Relaxed structures: amorphous B39H35N26 at 2.630 g/cm³

A learned potential made each cell by melting and quenching, and DFT then relaxed it at 0 K.

A cell of the glass, at a fixed density (B52H47N35), relaxed in r2SCAN+rVV10:
134
Lattice="8.8551 0 0 0 8.8551 0 0 0 8.8551" pbc="T T T"
H 0.656 8.745 0.126
N 6.253 0.057 0.181
B 6.537 3.797 0.286
N 3.149 6.004 0.329
B 3.264 0.905 0.451
B 7.854 2.585 0.631
H 1.351 3.373 0.605
H 5.333 4.717 0.625
H 1.07 5.098 0.551
N 6.189 2.423 0.667
B 7.664 0.136 0.846
B 7.568 6.209 0.832
N 3.739 8.375 0.901
B 2.463 3.232 0.958
H 1.248 7.657 1.021
B 7.804 4.407 1.252
B 0.253 5.432 1.298
B 5.329 8.324 1.338
N 2.721 1.782 1.397
B 6.207 5.095 1.387
H 0.407 1.424 1.525
N 8.234 1.461 1.54
B 0.391 7.108 1.641
B 3.196 5.619 1.651
B 6.17 6.797 1.825
B 7.678 7.656 1.902
N 3.003 4.192 2.042
B 5.619 2.084 2.092
H 0.885 2.966 2.097
H 4.6 2.621 2.204
H 3.978 3.883 2.154
B 3.267 7.9 2.232
N 5.531 0.522 2.411
H 6.552 0.377 2.548
H 1.563 8.77 2.509
B 6.908 4.083 2.68
N 3.494 6.596 2.675
B 2.767 1.452 2.763
B 0.726 6.047 2.811
B 8.581 4.609 2.872
B 5.846 5.364 2.941
B 7.841 1.704 2.992
N 2.455 8.853 3.014
N 6.612 2.638 3.094
H 1.783 5.857 3.081
B 0.752 3.389 3.185
B 8.837 7.498 3.249
H 7.541 0.64 3.416
B 2.385 3.73 3.403
H 4.871 4.91 3.381
B 6.993 6.869 3.401
N 2.965 2.356 3.785
B 5.206 8.839 3.816
H 0.69 1.36 3.884
N 0.085 2.188 3.879
B 7.231 5.156 3.872
H 4.133 8.445 3.868
B 8.524 6.069 4.104
B 3.34 6.181 4.076
N 6.109 7.666 4.307
N 0.536 8.424 4.264
H 4.345 1.642 4.519
B 6.231 2.327 4.535
N 2.73 4.827 4.456
B 1.993 8.466 4.462
H 1.767 5.115 4.633
H 4.596 6.082 4.598
N 5.248 1.175 4.788
H 6.799 8.239 4.832
H 7.462 0.279 4.979
N 2.81 7.218 5.004
H 7.215 1.885 5.116
H 5.047 3.958 5.081
B 2.464 2.147 5.152
B 8.495 2.31 5.307
H 1.424 2.687 5.332
B 6.958 4.528 5.307
B 5.485 6.709 5.311
H 3.691 7.673 5.256
N 5.893 3.474 5.388
B 8.498 8.767 5.405
H 0.203 4.213 5.502
N 2.341 0.654 5.554
B 0.034 6.34 5.72
B 3.248 4.432 5.823
H 1.358 0.824 5.947
N 8.275 3.681 5.871
H 4.329 4.86 5.922
H 1.161 6.82 6.034
H 4.777 7.287 6.036
N 6.357 5.758 6.051
B 5.399 0.738 6.215
N 8.798 1.153 6.198
H 4.216 2.632 6.159
N 3.259 2.921 6.15
H 7.257 7.359 6.197
N 8.242 7.587 6.292
B 2.333 6.69 6.364
H 5.996 8.602 6.398
H 0.006 5.553 6.569
H 4.272 0.268 6.736
B 2.954 0.248 6.848
B 5.827 3.248 6.897
N 2.498 5.259 6.867
H 6.975 1.545 7.003
H 1.554 4.91 7.065
N 5.983 1.748 7.151
H 4.827 3.582 7.304
B 6.766 5.549 7.348
H 1.515 3.046 7.388
B 8.297 3.699 7.415
N 2.604 7.747 7.424
B 2.633 2.716 7.506
B 8.652 1.21 7.593
H 4.898 6.262 7.557
N 6.802 4.125 7.729
H 4.479 5.038 7.775
B 8.491 7.449 7.759
N 2.632 1.206 7.94
H 0.182 4.513 7.862
H 1.694 7.804 7.885
H 0.579 6.781 8.029
N 4.894 7.181 7.982
H 1.637 1.118 8.134
B 3.347 4.99 8.15
N 8.434 2.429 8.176
N 7.258 6.647 8.264
B 6.109 7.618 8.364
N 8.631 8.827 8.465
B 5.717 1.386 8.585
N 3.274 3.531 8.583
B 3.598 7.303 8.643
H 4.491 1.378 8.741
H 4.23 3.232 8.745

A cell of the glass, at a fixed density (B52H46N34), relaxed in r2SCAN+rVV10:
132
Lattice="8.8146 0 0 0 8.8146 0 0 0 8.8146" pbc="T T T"
N 1.026 0.441 0.061
B 6.443 5.932 0.132
H 7.617 8.753 0.196
B 6.999 2.565 0.321
H 4.536 2.884 0.339
B 1.935 4.743 0.458
H 5.55 1.235 0.636
B 6.336 4.233 0.596
B 4.637 3.969 0.727
H 1.597 0.821 0.828
N 8.561 2.475 0.788
H 3.168 0.048 0.948
B 8.356 3.953 0.92
H 7.894 6.789 0.886
B 0.036 8.5 0.875
B 3.09 6.201 0.951
N 0.084 7.027 0.992
H 2.928 2.31 1.067
H 1.719 3.788 1.108
H 4.259 6.974 1.149
N 6.336 1.537 1.233
H 2.346 7.07 1.159
B 7.127 0.256 1.341
B 6.078 6.713 1.508
B 3.413 4.715 1.694
H 4.477 0.002 1.829
H 4.616 2.209 1.848
N 3.506 0.331 1.879
N 6.278 8.027 1.928
B 3.437 1.841 2.003
N 8.446 0.345 2.117
H 1.388 1.67 2.084
B 0.204 1.755 2.068
B 5.658 4.33 2.115
B 0.335 6.13 2.241
B 4.09 6.31 2.228
N 8.47 4.704 2.262
H 1.472 5.946 2.376
B 5.643 1.976 2.538
N 5.521 5.778 2.528
H 1.544 3.852 2.728
H 7.545 4.771 2.674
H 1.657 8.21 2.651
B 2.903 3.948 3.049
B 2.771 8.432 3.022
H 7.646 2.782 3.138
N 5.951 3.303 3.073
N 3.105 2.533 3.212
H 7.519 6.644 3.243
N 8.626 2.493 3.309
B 0.464 3.877 3.284
N 3.514 7.127 3.28
B 6.151 8.388 3.331
N 8.507 6.823 3.399
B 8.472 8.351 3.38
N 5.492 0.898 3.603
H 4.472 0.718 3.827
H 4.3 7.46 3.846
H 7.297 8.625 3.789
B 5.739 6.056 3.923
H 1.621 6.542 4.017
N 2.884 0.401 4.313
N 2.988 4.792 4.283
B 2.714 6.315 4.268
N 5.805 7.384 4.316
H 1.296 0.315 4.413
B 2.76 1.845 4.363
N 0.259 0.22 4.525
H 7.224 1.487 4.502
B 8.441 1.601 4.546
B 5.988 3.633 4.475
N 0.599 4.472 4.631
H 3.949 4.659 4.62
B 8.744 5.92 4.714
N 5.641 4.993 4.774
B 5.979 1.275 4.996
H 7.305 3.743 4.989
H 7.631 5.688 5.027
H 4.441 2.584 5.236
B 2.042 4.114 5.249
N 5.462 2.592 5.402
N 2.42 2.637 5.489
H 7.593 7.739 5.465
B 8.46 3.806 5.579
N 2.944 6.955 5.637
B 3.052 8.516 5.644
B 5.962 7.79 5.678
B 8.675 8.124 5.718
H 0.908 2.283 5.844
N 8.678 2.311 5.783
N 0.505 6.731 5.816
N 6.095 0.324 6.024
H 4.148 8.62 6.035
B 5.683 5.281 6.133
H 3.816 6.655 6.061
H 1.196 0.49 6.325
B 1.814 6.4 6.438
N 2.155 0.428 6.648
N 2.197 4.857 6.552
H 8.651 6.457 6.58
N 5.8 6.67 6.596
H 3.218 4.825 6.666
H 8.612 8.724 6.743
B 2.683 1.908 6.835
B 5.467 2.837 6.947
N 5.385 4.309 7.031
B 8.468 4.291 7.128
H 4.426 0.673 7.185
B 8.148 2.106 7.173
B 5.839 0.845 7.391
B 4.232 1.812 7.528
N 6.721 2.081 7.645
B 7.026 6.828 7.587
H 7.984 3.365 7.665
B 1.631 4.064 7.702
H 7.324 7.931 7.716
N 1.72 7.025 7.804
N 1.783 2.58 7.903
B 7.989 5.627 7.916
B 5.276 6.711 8.001
B 2.032 8.53 7.957
H 2.611 6.657 8.193
H 5.869 0.055 8.264
B 0.486 1.847 8.348
B 5.194 4.926 8.313
H 4.559 7.581 8.303
H 3.12 8.564 8.446
B 0.363 4.769 8.578
B 0.673 6.365 8.637
H 4.064 1.547 8.681
H 2.392 2.52 8.717
B 3.523 4.937 8.805

A cell of the glass, at a fixed density (B52H47N35), relaxed in r2SCAN+rVV10:
134
Lattice="8.8551 0 0 0 8.8551 0 0 0 8.8551" pbc="T T T"
B 2.615 1.331 0.05
N 7.787 6.405 0.101
H 7.636 8.593 0.19
H 1.242 2.856 0.326
H 8.715 3.244 0.345
B 8.123 2.254 0.404
B 0.372 5.98 0.517
B 2.512 7.83 0.531
B 5.198 2.15 0.781
N 1.199 7.177 0.833
B 5.825 0.341 0.943
H 6.688 3.629 0.964
B 2.968 4.489 1.144
B 5.341 5.06 1.105
H 3.792 6.41 1.073
B 7.023 7 1.145
N 7.213 8.475 1.103
H 8.564 4.189 1.189
H 2.65 1.211 1.327
N 5.735 3.542 1.311
H 1.103 0.8 1.388
B 3.686 2.02 1.436
H 1.878 4.817 1.392
N 3.97 5.521 1.544
H 6.728 1.773 1.711
N 8.747 5.05 1.699
N 3.3 8.052 1.675
N 7.755 1.838 1.772
B 0.623 7.737 1.938
B 4.735 8.324 1.858
H 1.131 2.613 1.957
N 6.338 6.029 1.986
N 0.642 0.29 2.144
B 7.972 0.408 2.122
B 4.938 1.139 2.202
N 3.224 3.282 2.154
H 0.562 4.65 2.432
H 1.628 6.088 2.432
H 2.867 8.051 2.587
B 7.557 5.219 2.69
H 8.76 7.135 2.653
B 5.905 3.306 2.833
B 5.506 7.154 2.776
B 1.913 2.898 2.851
B 3.605 5.646 2.996
H 7.499 0.141 3.147
B 7.921 2.553 3.073
N 5.653 1.909 3.249
N 7.244 3.822 3.203
B 3.934 4.02 3.341
H 5.166 4.267 3.334
N 2.153 6.106 3.292
H 3.017 1.13 3.366
H 6.518 7.604 3.441
B 0.959 0.801 3.53
H 7.898 5.932 3.565
N 2.179 1.618 3.694
N 1.215 3.96 3.667
N 4.471 6.667 3.678
H 2.214 7.053 3.706
N 8.651 1.749 4.025
H 8.627 7.978 4.089
H 2.873 8.246 4.123
H 0.522 3.479 4.205
H 1.089 8.684 4.194
B 1.655 5.154 4.309
H 3.844 3.472 4.478
B 5.861 1.476 4.596
H 6.785 3.379 4.696
B 3.687 7.619 4.734
B 6.63 7.728 4.731
H 0.476 5.722 4.765
B 4.86 5.931 4.8
H 4.473 1.799 4.933
H 7.318 4.817 4.934
N 8.156 7.67 4.933
N 6.071 0.15 5.121
B 2.29 1.759 5.256
B 3.965 4.661 5.31
B 8.713 1.428 5.351
N 6.438 2.677 5.384
H 2.027 2.902 5.438
N 2.527 5.149 5.527
N 5.983 6.532 5.463
B 0.23 6.649 5.631
H 8.283 8.46 5.569
B 4.658 8.687 5.679
B 3.79 1.372 5.839
H 5.614 3.076 5.819
H 0.556 3.409 5.835
B 6.982 5.496 5.812
B 2.823 6.638 5.927
H 7.693 1.174 6.028
N 1.046 1.093 6.133
N 1.436 7.293 6.169
H 2.151 4.536 6.262
B 7.467 2.419 6.404
H 6.606 4.555 6.536
N 8.794 3.263 6.645
N 4.472 4.099 6.582
N 8.131 5.937 6.605
B 5.131 7.265 6.559
B 1.574 8.616 6.68
B 3.83 2.73 6.838
H 6.487 8.528 7.046
N 3.837 6.547 7.121
B 4.256 0.389 7.311
B 0.691 2.018 7.36
B 5.735 4.315 7.353
B 8.608 4.665 7.377
N 6.266 7.651 7.544
H 8.468 7.949 7.521
H 1.224 6.063 7.577
B 7.694 7.04 7.622
B 4.036 5.168 7.743
B 7.083 1.644 7.799
H 6.1 3.316 7.765
B 2.843 3.131 7.919
B 2.586 8.838 7.945
H 7.726 4.354 8.109
N 0.879 5.27 8.148
B 3.725 7.697 8.092
N 8.542 1.262 8.232
B 5.585 1.082 8.296
H 1.879 4.803 8.335
H 5.685 6.244 8.287
B 4.138 1.968 8.394
N 1.684 2.404 8.385
H 0.129 0.382 8.491
N 3.102 4.398 8.543
N 5.42 5.293 8.459
H 7.123 2.685 8.63
B 5.209 8.221 8.618
H 7.41 5.469 8.799

A cell of the glass, at a fixed density (B52H47N35), relaxed in r2SCAN+rVV10:
134
Lattice="8.8551 0 0 0 8.8551 0 0 0 8.8551" pbc="T T T"
B 0.424 2.197 0.022
B 7.242 0.484 0.135
N 2.121 7.996 0.125
H 6.127 3.736 0.297
N 7.801 1.931 0.432
N 0.642 3.79 0.436
B 5.645 6.914 0.447
H 3.478 3.633 0.751
B 8.17 4.598 0.812
B 4.747 8.42 0.829
B 0.865 8.726 0.791
B 2.669 1.767 0.908
B 4.094 6.189 0.859
H 4.939 2.316 1.021
N 1.226 1.398 1.069
N 8.162 6.144 1.136
B 3.18 7.677 1.106
B 6.415 8.336 1.205
B 6.044 4.007 1.428
N 2.886 3.229 1.482
B 1.679 4.139 1.453
B 5.58 5.616 1.529
B 6.853 6.755 1.657
N 1.71 5.494 1.793
B 7.881 2.363 1.899
N 5.183 2.782 1.897
B 3.758 0.091 2.037
H 3.23 1.178 1.992
N 7.512 3.858 2.02
B 0.473 6.294 2.09
B 2.868 6.308 2.089
B 0.9 7.845 2.144
B 5.382 0.242 2.298
B 0.55 1.718 2.338
H 7.131 1.554 2.457
B 4.329 5.617 2.556
B 5.892 1.736 2.666
B 3.883 3.095 2.666
H 0.956 3.478 2.666
B 2.699 7.856 2.734
B 6.496 7.991 2.884
H 0.172 8.151 3.041
B 5.609 6.533 3.119
N 4.22 4.369 3.328
B 7.635 4.628 3.264
N 8.554 5.809 3.407
H 7.999 0.45 3.5
N 1.16 1.186 3.487
B 1.291 8.6 3.497
B 3.714 6.759 3.577
B 4.408 8.362 3.553
H 2.85 1.543 3.7
H 1.683 5.003 3.747
B 1.247 3.796 3.811
H 5.091 4.209 3.832
H 8.094 6.642 3.769
N 3.467 2.324 3.945
N 7.468 8.521 3.851
H 3.508 4.515 4.02
H 6.166 5.96 3.952
N 5.959 2.001 4.129
H 8.478 2.459 4.125
H 6.416 2.919 4.345
H 0.962 1.641 4.358
B 0.581 5.146 4.376
H 6.596 1.293 4.485
N 7.236 4.155 4.536
H 3.354 6.302 4.593
N 1.376 7.894 4.687
N 4.482 0.246 4.8
B 4.612 1.741 4.803
B 2.39 3.149 4.761
B 8.583 3.443 4.758
H 4.97 5.616 4.965
H 2.337 7.85 5.025
H 5.548 8.558 5.232
B 7.6 8.298 5.274
H 3.425 5.032 5.444
H 2.007 0.914 5.529
H 0.082 1.008 5.506
H 1.767 2.484 5.491
H 6.062 6.96 5.51
H 8.275 7.192 5.56
B 6.752 4.785 5.693
N 0.831 5.69 5.699
B 0.695 7.192 5.69
H 3.299 7.534 5.749
H 5.29 3.305 5.834
N 2.916 4.222 5.777
N 5.466 5.276 5.761
N 6.327 7.887 5.826
H 8.784 3.176 5.887
B 3.675 8.664 5.966
N 8.263 0.512 6.075
N 4.772 2.49 6.185
H 8.792 5.467 6.176
N 2.674 0.804 6.262
H 7.602 1.27 6.32
H 6.966 2.392 6.455
B 1.767 4.875 6.596
H 4.017 6.342 6.725
H 1.933 8.38 6.671
B 3.7 3.431 6.799
N 7.494 4.979 6.875
H 1.097 3.944 6.965
B 4.951 5.725 7.041
N 1.091 7.819 6.952
B 6.007 2.029 7.104
H 8.239 4.321 7.076
B 5.817 8.116 7.183
H 2.71 2.962 7.318
N 4.341 8.364 7.256
B 0.264 0.228 7.358
B 2.38 1.57 7.427
N 0.915 1.628 7.608
H 3.857 7.544 7.585
N 2.245 5.71 7.743
B 7.312 6.132 7.703
N 6.144 0.658 7.824
N 4.32 4.421 7.794
N 5.949 6.638 7.848
H 5.988 2.829 7.967
B 1.553 6.957 8.054
B 4.555 0.503 8.37
H 5.044 4.045 8.407
H 1.017 4.227 8.435
B 3.429 5.42 8.406
H 2.547 8.723 8.404
N 3.38 1.448 8.555
H 0.595 6.358 8.59
N 8.51 8.518 8.642
H 7.5 4.437 8.749
B 8.382 6.956 8.659
H 7.192 2.562 8.767

A cell of the glass, at a fixed density (B52H46N34), relaxed in r2SCAN+rVV10:
132
Lattice="8.8146 0 0 0 8.8146 0 0 0 8.8146" pbc="T T T"
N 6.388 5.131 0.294
H 4.586 6.435 0.362
B 0.813 2.075 0.497
B 4.593 1.755 0.624
B 1.687 7.462 0.564
N 0.188 3.418 0.693
H 7.828 6.771 0.734
H 1.927 4.903 0.798
B 6.801 8.741 0.767
B 3.767 3.846 0.94
B 5.136 0.21 1.05
H 1.193 6.528 1.048
B 8.496 8.651 0.996
B 6.306 1.583 1.06
H 8.08 3.355 1.107
B 3.174 2.421 1.168
B 5.309 5.707 1.177
H 3.243 8.617 1.297
B 1.107 4.485 1.49
N 0.391 1.066 1.553
H 0.287 5.266 1.727
N 2.355 8.276 1.676
N 4.519 4.632 1.828
H 8.015 5.958 1.986
H 0.208 7.875 1.97
H 3.095 6.266 2.081
N 6.986 2.077 2.25
N 5.515 6.724 2.228
B 1.648 0.644 2.286
H 7.019 4.17 2.257
B 6.782 7.507 2.324
N 2.531 1.852 2.411
H 5.113 4.114 2.482
B 4.972 8.238 2.501
B 8.38 1.73 2.611
H 5.082 2.328 2.728
N 2.006 4.348 2.793
B 3.39 4.978 2.798
N 7.823 6.525 2.814
B 2.725 7.267 2.76
B 0.175 7.355 3.115
B 1.833 2.925 3.195
N 6.919 4.375 3.235
N 6.312 8.604 3.219
H 1.201 0.323 3.341
B 6.884 1.147 3.395
H 8.133 0.807 3.524
N 0.415 2.61 3.548
N 4.587 2.52 3.581
H 8.718 3.482 3.631
B 4.817 6.508 3.62
N 1.513 6.735 3.562
N 3.951 7.786 3.56
B 3.294 1.924 3.694
H 6.735 3.535 3.737
B 7.525 5.473 3.824
B 1.403 5.2 3.891
H 8.594 8.151 3.857
H 0.241 4.955 3.962
N 3.994 5.394 4.002
H 2.19 0.33 4.125
H 6.489 8.226 4.162
H 2.555 2.873 4.258
H 5.724 6.774 4.387
H 1.56 7.165 4.491
N 2.902 0.822 4.674
N 6.517 1.671 4.808
B 5.277 2.562 4.828
H 4.988 0.314 4.911
B 3.893 8.555 4.897
H 8.685 1.091 5.039
H 0.679 8.376 4.968
B 0.531 2.056 5.074
N 2.006 4.69 5.232
N 7.498 5.783 5.175
H 7.392 1.99 5.257
H 1.757 3.693 5.324
H 5.829 3.8 5.289
B 3.556 4.903 5.304
B 6.423 6.679 5.468
H 8.739 2.908 5.646
B 5.972 0.52 5.718
H 4.532 2.279 5.664
N 6.788 8.084 5.688
B 2.013 1.435 5.783
H 0.143 4.703 5.902
H 2.748 7.341 5.894
B 5.002 4.368 6.073
B 0.87 8.061 6.067
H 2.776 2.186 6.238
N 3.645 7.765 6.166
B 1.178 5.294 6.338
H 3.311 5.726 6.263
N 5.5 5.872 6.319
B 7.928 5.209 6.419
B 7.965 8.461 6.366
N 1.216 6.716 6.476
H 7.45 3.105 6.683
B 4.216 6.448 6.708
N 1.723 0.328 6.859
H 2.55 3.417 6.85
H 3.836 2.675 7.063
N 8.05 0.801 7.193
B 5.574 0.923 7.236
H 6.015 5.858 7.189
H 0.495 2.807 7.308
N 7.551 3.942 7.253
B 0.121 7.229 7.395
N 7.964 6.197 7.524
B 3.042 8.428 7.488
B 4.666 3.678 7.566
H 2.089 6.757 7.571
N 1.226 4.705 7.724
B 0.578 0.557 7.775
B 4.498 1.959 7.779
H 5.833 7.36 7.834
B 0.123 3.709 7.949
B 2.376 3.761 7.927
B 6.989 0.852 8.18
H 2.457 1.665 8.159
B 6.427 3.991 8.225
B 4.264 0.429 8.286
H 0.324 1.64 8.325
B 3.773 6.064 8.264
B 5.774 8.409 8.303
B 5.881 2.434 8.44
N 3.653 4.467 8.429
H 1.169 5.438 8.418
N 2.697 7.122 8.365
N 0.495 8.146 8.658
N 2.191 2.403 8.805
B 7.397 6.07 8.763

A cell of the glass, at a fixed density (B52H47N35), relaxed in r2SCAN+rVV10:
134
Lattice="8.8551 0 0 0 8.8551 0 0 0 8.8551" pbc="T T T"
H 7.515 7.23 0.021
N 7.13 0.552 0.116
H 1.951 2.017 0.111
H 0.142 1.669 0.211
B 6.557 8.009 0.345
H 1.426 8.313 0.323
N 4.864 1.25 0.402
B 8.657 4.973 0.362
B 8.57 0.56 0.549
B 3.909 2.348 0.626
N 6.631 2.928 0.574
N 4.41 3.76 0.606
H 7.604 3.151 0.734
B 6.255 1.524 0.824
N 1.123 5.39 0.776
B 2.601 5.823 0.796
H 2.018 0.817 0.978
H 7.552 5.772 1.057
H 3.839 8.04 1.102
H 1.014 2.901 1.198
H 8.32 4.187 1.198
B 3.396 4.514 1.267
H 6.123 4.941 1.301
H 4.865 6.23 1.295
B 5.713 3.857 1.369
B 7.734 6.906 1.416
B 4.616 0.785 1.877
B 1.101 6.207 1.946
N 6.513 7.632 1.876
B 2.178 1.28 2.021
N 8.398 0.548 2.108
N 3.576 1.851 2.145
N 1.183 2.467 2.11
N 4.148 8.194 2.065
B 5.137 6.968 2.173
N 0.08 7.114 2.179
N 6.014 1.168 2.33
H 7.145 5.487 2.439
N 2.498 6.491 2.362
B 6.975 0.087 2.501
B 8.715 1.897 2.552
N 3.052 4.142 2.693
N 5.403 3.456 2.834
B 0.431 8.401 2.767
N 1.865 0.072 2.887
N 7.726 2.759 2.919
B 2.911 7.86 2.891
B 3.992 2.998 3.017
B 1.647 3.556 3.024
B 6.343 2.327 3.247
B 8.122 4.047 3.32
B 3.247 5.563 3.323
N 0.619 4.479 3.424
N 7.128 5.091 3.376
N 4.856 6.008 3.478
B 5.696 4.68 3.646
H 7.239 8.692 3.629
H 6.944 7.074 3.761
H 4.859 8.443 3.903
H 3.254 7.698 4.033
H 2.051 2.811 4.087
B 1.166 0.342 4.179
H 3.803 2.834 4.201
B 0.914 5.541 4.321
B 7.405 6.171 4.402
H 3.587 0.263 4.54
B 6.627 0.273 4.644
B 1.131 2.131 4.583
N 2.418 5.545 4.626
B 5.696 6.73 4.581
N 8.832 6.507 4.669
N 5.475 8.175 4.655
H 0.144 2.687 4.806
B 0.156 7.944 4.772
B 6.076 1.8 4.989
H 7.789 3.688 4.96
B 4.43 2.1 5.159
N 5.734 4.395 5.168
H 2.669 4.748 5.229
H 2.679 6.351 5.203
N 3.484 0.974 5.254
N 7.85 8.692 5.343
B 2.029 1.043 5.42
B 6.73 3.306 5.355
H 8.258 0.767 5.471
H 4.844 4.177 5.615
H 4.944 8.332 5.558
H 4.077 2.992 5.831
H 0.034 4.604 5.799
B 6.364 5.659 5.751
H 2.383 7.678 5.781
B 1.449 8.369 5.768
H 5.321 6.39 5.871
H 8.272 2.008 6.064
B 1.518 2.404 6.253
H 2.687 2.776 6.25
H 1.019 6.52 6.317
H 3.475 6.415 6.407
B 7.168 2.08 6.459
H 4.015 8.027 6.481
B 3.994 0.361 6.579
B 5.478 1.276 6.729
B 7.74 8.226 6.743
H 7.036 3.276 6.791
H 7.472 7.067 6.841
B 1.563 0.714 6.941
B 0.322 4.711 6.937
N 1.308 5.901 7.075
H 6.575 8.474 7.064
H 5.039 2.251 7.186
B 2.837 5.809 7.239
H 0.42 1.036 7.287
N 0.971 3.361 7.315
H 5.374 3.548 7.441
N 3.324 4.44 7.363
B 6.774 5.477 7.381
B 0.351 8.509 7.398
B 6.878 0.792 7.518
B 2.476 3.329 7.528
B 2.912 0.751 7.867
N 8.034 4.992 7.888
H 0.977 6.404 7.901
H 0.404 2.856 8
B 4.684 4.321 8
B 4.853 0.378 8.063
N 5.491 5.558 8.118
H 6.458 3.155 8.447
B 4.719 6.666 8.395
H 2.847 7.551 8.365
N 2.821 2.205 8.474
N 3.203 6.607 8.518
N 5.315 7.914 8.463
H 2.918 0.031 8.801
N 0.49 8.277 8.814
